Relaxed crystal structures

WO3 (Pnma), relaxed in HSE06:
{"group": "Pnma", "cell": {"a": 7.783, "b": 5.324, "c": 5.31}, "sites": [["W", "4c", 0.2172, 0.25, 0.2273], ["O", "4c", 0.4959, 0.25, 0.2195], ["O", "8d", 0.2328, 0.5037, 0.0039]]}
